Relaxed structures from a DFT study of cyclo[C(CC)CHCHCHCHCH] adsorbed on Mo(111)

They can include metastable forms and reference structures, such as a clean host or a free molecule. Learned potentials proposed many of the starting structures, and made any amorphous part.

A slab (C8H5Mo84), relaxed in rev-vdW-DF2 with the first 42 atoms held:
97
Lattice="11.7814 0 0 -5.8907 10.203 0 0 0 25" pbc="T T F"
Mo 9.257 0.486 6
Mo 1.683 1.943 6
Mo 5.891 3.401 6
Mo -1.683 4.859 6
Mo 2.525 6.316 6
Mo 6.732 7.774 6
Mo -0.841 9.231 6
Mo 6.732 0.972 6.909
Mo -0.841 2.429 6.909
Mo 3.366 3.887 6.909
Mo 7.574 5.344 6.909
Mo 0 6.802 6.909
Mo 4.208 8.26 6.909
Mo -3.366 9.717 6.909
Mo 0 0 7.818
Mo 4.208 1.458 7.818
Mo 8.415 2.915 7.818
Mo 0.842 4.373 7.818
Mo 5.049 5.83 7.818
Mo -2.525 7.288 7.818
Mo 1.683 8.745 7.818
Mo 9.257 0.486 8.727
Mo 1.683 1.943 8.727
Mo 5.891 3.401 8.727
Mo -1.683 4.859 8.727
Mo 2.525 6.316 8.727
Mo 6.732 7.774 8.727
Mo -0.841 9.231 8.727
Mo 6.732 0.972 9.636
Mo -0.841 2.429 9.636
Mo 3.366 3.887 9.636
Mo 7.574 5.344 9.636
Mo 0 6.802 9.636
Mo 4.208 8.26 9.636
Mo -3.366 9.717 9.636
Mo 0 0 10.545
Mo 4.208 1.458 10.545
Mo 8.415 2.915 10.545
Mo 0.842 4.373 10.545
Mo 5.049 5.83 10.545
Mo -2.525 7.288 10.545
Mo 1.683 8.745 10.545
Mo 9.257 0.479 11.468
Mo 1.683 1.941 11.466
Mo 5.887 3.401 11.459
Mo -1.691 4.87 11.461
Mo 2.531 6.318 11.462
Mo 6.734 7.765 11.473
Mo -0.841 9.246 11.468
Mo 6.744 0.981 12.412
Mo -0.838 2.416 12.383
Mo 3.366 3.879 12.378
Mo 7.574 5.337 12.362
Mo -0.009 6.808 12.378
Mo 4.211 8.252 12.397
Mo -3.361 9.703 12.402
Mo 4.206 1.462 13.314
Mo 8.411 2.935 13.271
Mo 0.81 4.377 13.273
Mo 5.073 5.803 13.318
Mo -2.533 7.286 13.311
Mo 1.672 8.761 13.303
Mo 5.895 10.185 13.306
Mo 1.68 1.896 14.245
Mo 5.939 3.391 14.218
Mo -1.698 4.825 14.199
Mo 2.519 6.345 14.222
Mo 9.258 0.498 14.26
Mo 6.721 7.746 14.264
Mo -0.849 9.257 14.27
Mo -0.799 2.409 15.015
Mo 3.191 3.907 15.012
Mo -0.018 6.803 14.993
Mo 4.202 8.235 15.033
Mo 6.766 0.927 15.125
Mo -3.366 9.691 15.052
Mo 7.635 5.423 15.153
Mo 4.284 1.484 15.819
Mo 8.517 2.816 15.838
Mo 0.789 4.411 15.76
Mo 4.997 5.721 15.828
Mo -2.475 7.302 15.813
Mo 1.671 8.717 15.764
Mo 5.881 10.163 15.753
C 4.877 3.556 16.153
C 6 2.802 16.618
C 6.839 5.085 17.241
C 6.966 3.598 17.367
C 8.059 5.882 17.494
H 5.925 5.527 17.744
H -3.897 6.929 17.803
C 8.102 3.031 18.023
C -2.564 5.226 18.028
C 9.249 3.85 18.264
H -1.695 5.83 18.306
H 8.073 1.997 18.378
H -1.653 3.404 18.728

A slab (C8H5Mo84), relaxed in rev-vdW-DF2 with the first 42 atoms held:
97
Lattice="11.7814 0 0 -5.8907 10.203 0 0 0 25" pbc="T T F"
Mo 9.257 0.486 6
Mo 1.683 1.943 6
Mo 5.891 3.401 6
Mo -1.683 4.859 6
Mo 2.525 6.316 6
Mo 6.732 7.774 6
Mo -0.841 9.231 6
Mo 6.732 0.972 6.909
Mo -0.841 2.429 6.909
Mo 3.366 3.887 6.909
Mo 7.574 5.344 6.909
Mo 0 6.802 6.909
Mo 4.208 8.26 6.909
Mo -3.366 9.717 6.909
Mo 0 0 7.818
Mo 4.208 1.458 7.818
Mo 8.415 2.915 7.818
Mo 0.842 4.373 7.818
Mo 5.049 5.83 7.818
Mo -2.525 7.288 7.818
Mo 1.683 8.745 7.818
Mo 9.257 0.486 8.727
Mo 1.683 1.943 8.727
Mo 5.891 3.401 8.727
Mo -1.683 4.859 8.727
Mo 2.525 6.316 8.727
Mo 6.732 7.774 8.727
Mo -0.841 9.231 8.727
Mo 6.732 0.972 9.636
Mo -0.841 2.429 9.636
Mo 3.366 3.887 9.636
Mo 7.574 5.344 9.636
Mo 0 6.802 9.636
Mo 4.208 8.26 9.636
Mo -3.366 9.717 9.636
Mo 0 0 10.545
Mo 4.208 1.458 10.545
Mo 8.415 2.915 10.545
Mo 0.842 4.373 10.545
Mo 5.049 5.83 10.545
Mo -2.525 7.288 10.545
Mo 1.683 8.745 10.545
Mo 9.256 0.486 11.467
Mo 1.687 1.944 11.462
Mo 5.897 3.401 11.482
Mo -1.695 4.857 11.461
Mo 2.526 6.311 11.461
Mo 6.732 7.761 11.472
Mo -0.843 9.245 11.464
Mo 6.739 0.978 12.413
Mo -0.836 2.418 12.392
Mo 3.367 3.889 12.39
Mo 7.567 5.335 12.418
Mo -0.009 6.801 12.378
Mo 4.205 8.254 12.389
Mo -3.37 9.71 12.388
Mo 4.224 1.486 13.316
Mo 8.435 2.91 13.312
Mo 0.81 4.375 13.275
Mo 5.047 5.808 13.304
Mo -2.537 7.285 13.287
Mo 1.671 8.748 13.28
Mo 5.89 10.193 13.291
Mo 9.269 0.489 14.234
Mo 1.7 1.908 14.232
Mo -1.705 4.833 14.224
Mo 2.511 6.338 14.242
Mo 5.966 3.378 14.318
Mo 6.703 7.774 14.266
Mo -0.87 9.232 14.253
Mo -0.788 2.4 15.019
Mo 3.211 3.927 15.035
Mo -0.027 6.797 14.996
Mo 4.189 8.277 15.024
Mo -3.373 9.708 15.021
Mo 6.77 0.897 15.052
Mo 7.619 5.395 15.076
Mo -2.523 7.32 15.743
Mo 1.653 8.701 15.738
Mo -5.871 10.178 15.746
Mo 4.226 1.527 15.773
Mo 0.787 4.402 15.754
Mo 5.032 5.799 15.793
Mo 8.509 2.857 16.008
C 4.89 3.566 16.274
C 6.089 4.179 16.698
C 7.098 3.58 17.565
H 6.196 1.58 17.724
H 8.263 5.419 17.746
C 7.126 2.158 17.768
C 8.307 4.325 17.795
C 8.361 1.503 17.999
C 9.528 3.658 18.023
H 8.39 0.414 18.073
C 9.565 2.239 18.077
H -1.333 4.236 18.129
H 10.514 1.724 18.23

A slab (C8H5Mo84), relaxed in rev-vdW-DF2 with the first 42 atoms held:
97
Lattice="11.7814 0 0 -5.8907 10.203 0 0 0 25" pbc="T T F"
Mo 9.257 0.486 6
Mo 1.683 1.943 6
Mo 5.891 3.401 6
Mo -1.683 4.859 6
Mo 2.525 6.316 6
Mo 6.732 7.774 6
Mo -0.841 9.231 6
Mo 6.732 0.972 6.909
Mo -0.841 2.429 6.909
Mo 3.366 3.887 6.909
Mo 7.574 5.344 6.909
Mo 0 6.802 6.909
Mo 4.208 8.26 6.909
Mo -3.366 9.717 6.909
Mo 0 0 7.818
Mo 4.208 1.458 7.818
Mo 8.415 2.915 7.818
Mo 0.842 4.373 7.818
Mo 5.049 5.83 7.818
Mo -2.525 7.288 7.818
Mo 1.683 8.745 7.818
Mo 9.257 0.486 8.727
Mo 1.683 1.943 8.727
Mo 5.891 3.401 8.727
Mo -1.683 4.859 8.727
Mo 2.525 6.316 8.727
Mo 6.732 7.774 8.727
Mo -0.841 9.231 8.727
Mo 6.732 0.972 9.636
Mo -0.841 2.429 9.636
Mo 3.366 3.887 9.636
Mo 7.574 5.344 9.636
Mo 0 6.802 9.636
Mo 4.208 8.26 9.636
Mo -3.366 9.717 9.636
Mo 0 0 10.545
Mo 4.208 1.458 10.545
Mo 8.415 2.915 10.545
Mo 0.842 4.373 10.545
Mo 5.049 5.83 10.545
Mo -2.525 7.288 10.545
Mo 1.683 8.745 10.545
Mo 9.253 0.475 11.464
Mo 1.689 1.944 11.462
Mo 5.888 3.403 11.462
Mo -1.697 4.861 11.457
Mo 2.521 6.316 11.461
Mo 6.736 7.765 11.474
Mo -0.84 9.245 11.472
Mo 6.736 0.977 12.366
Mo -0.838 2.419 12.379
Mo 3.364 3.88 12.377
Mo 7.569 5.33 12.418
Mo -0.007 6.813 12.384
Mo 4.21 8.255 12.386
Mo -3.357 9.709 12.403
Mo 4.244 1.474 13.329
Mo 8.4 2.878 13.271
Mo 0.792 4.382 13.271
Mo 5.04 5.825 13.307
Mo -2.536 7.282 13.305
Mo 1.671 8.763 13.309
Mo 5.899 10.18 13.294
Mo 9.273 0.511 14.204
Mo 1.682 1.911 14.23
Mo 5.948 3.394 14.231
Mo -1.737 4.825 14.243
Mo 2.518 6.35 14.226
Mo 6.727 7.748 14.281
Mo -0.845 9.262 14.284
Mo -0.788 2.394 15.006
Mo 3.173 3.933 15.005
Mo 0 6.813 15.003
Mo 4.184 8.277 15.023
Mo -3.353 9.728 15.043
Mo 7.608 5.38 15.123
Mo 6.771 0.883 15.194
Mo -5.858 10.154 15.749
Mo 4.235 1.576 15.834
Mo 0.756 4.407 15.757
Mo 5.065 5.795 15.801
Mo -2.504 7.304 15.758
Mo 1.679 8.689 15.803
Mo 8.589 2.957 15.89
C 4.847 3.645 16.152
C 6.151 3.994 16.606
C 6.215 1.575 17.284
C 7.178 0.457 17.434
C 6.812 2.956 17.37
C 8.541 0.812 17.783
H 9.275 0.003 17.856
H 5.258 1.42 17.851
H 0.888 9.734 17.897
C 8.047 3.201 18.046
C 8.944 2.095 18.167
H 8.306 4.194 18.416
H 9.941 2.24 18.584

A slab (C8H5Mo84), relaxed in rev-vdW-DF2 with the first 42 atoms held:
97
Lattice="11.7814 0 0 -5.8907 10.203 0 0 0 25" pbc="T T F"
Mo 9.257 0.486 6
Mo 1.683 1.943 6
Mo 5.891 3.401 6
Mo -1.683 4.859 6
Mo 2.525 6.316 6
Mo 6.732 7.774 6
Mo -0.841 9.231 6
Mo 6.732 0.972 6.909
Mo -0.841 2.429 6.909
Mo 3.366 3.887 6.909
Mo 7.574 5.344 6.909
Mo 0 6.802 6.909
Mo 4.208 8.26 6.909
Mo -3.366 9.717 6.909
Mo 0 0 7.818
Mo 4.208 1.458 7.818
Mo 8.415 2.915 7.818
Mo 0.842 4.373 7.818
Mo 5.049 5.83 7.818
Mo -2.525 7.288 7.818
Mo 1.683 8.745 7.818
Mo 9.257 0.486 8.727
Mo 1.683 1.943 8.727
Mo 5.891 3.401 8.727
Mo -1.683 4.859 8.727
Mo 2.525 6.316 8.727
Mo 6.732 7.774 8.727
Mo -0.841 9.231 8.727
Mo 6.732 0.972 9.636
Mo -0.841 2.429 9.636
Mo 3.366 3.887 9.636
Mo 7.574 5.344 9.636
Mo 0 6.802 9.636
Mo 4.208 8.26 9.636
Mo -3.366 9.717 9.636
Mo 0 0 10.545
Mo 4.208 1.458 10.545
Mo 8.415 2.915 10.545
Mo 0.842 4.373 10.545
Mo 5.049 5.83 10.545
Mo -2.525 7.288 10.545
Mo 1.683 8.745 10.545
Mo 9.254 0.495 11.467
Mo 1.677 1.941 11.465
Mo 5.899 3.401 11.472
Mo -1.679 4.852 11.469
Mo 2.518 6.312 11.47
Mo 6.719 7.775 11.455
Mo -0.836 9.236 11.461
Mo 6.731 0.968 12.395
Mo -0.843 2.429 12.394
Mo 3.374 3.878 12.396
Mo 7.576 5.346 12.393
Mo -0.007 6.796 12.373
Mo 4.185 8.257 12.392
Mo -3.373 9.716 12.378
Mo -2.526 7.296 13.24
Mo 4.206 1.46 13.293
Mo 8.431 2.927 13.323
Mo 0.831 4.378 13.288
Mo 5.039 5.835 13.297
Mo 1.669 8.74 13.278
Mo 5.874 10.184 13.293
Mo 1.684 1.925 14.249
Mo -1.709 4.905 14.246
Mo 6.725 7.778 14.237
Mo -0.853 9.233 14.19
Mo 9.203 0.47 14.257
Mo 5.903 3.38 14.276
Mo 2.498 6.296 14.258
Mo 6.715 0.958 15.044
Mo 3.413 3.869 15.022
Mo 7.527 5.391 15.021
Mo 4.141 8.252 15.028
Mo -3.386 9.699 15.02
Mo -0.815 2.326 15.06
Mo 0.007 6.887 15.109
Mo 4.191 1.435 15.751
Mo 8.509 3.013 15.803
Mo 0.854 4.259 15.771
Mo 5.038 5.848 15.754
Mo -2.636 7.359 15.814
Mo 5.851 10.152 15.759
Mo 1.588 8.771 15.867
C -1.443 4.066 16.321
C -0.764 5.246 16.671
C -0.845 6.537 17.309
C 0.459 7.266 17.451
H 1.304 6.63 17.738
C -2.032 7.13 17.923
C 0.443 8.629 17.928
C -1.995 8.531 18.217
C -0.799 9.263 18.186
H -2.806 6.483 18.35
H 1.338 9.037 18.424
H 5.088 0.1 18.527
H -2.89 9.003 18.628
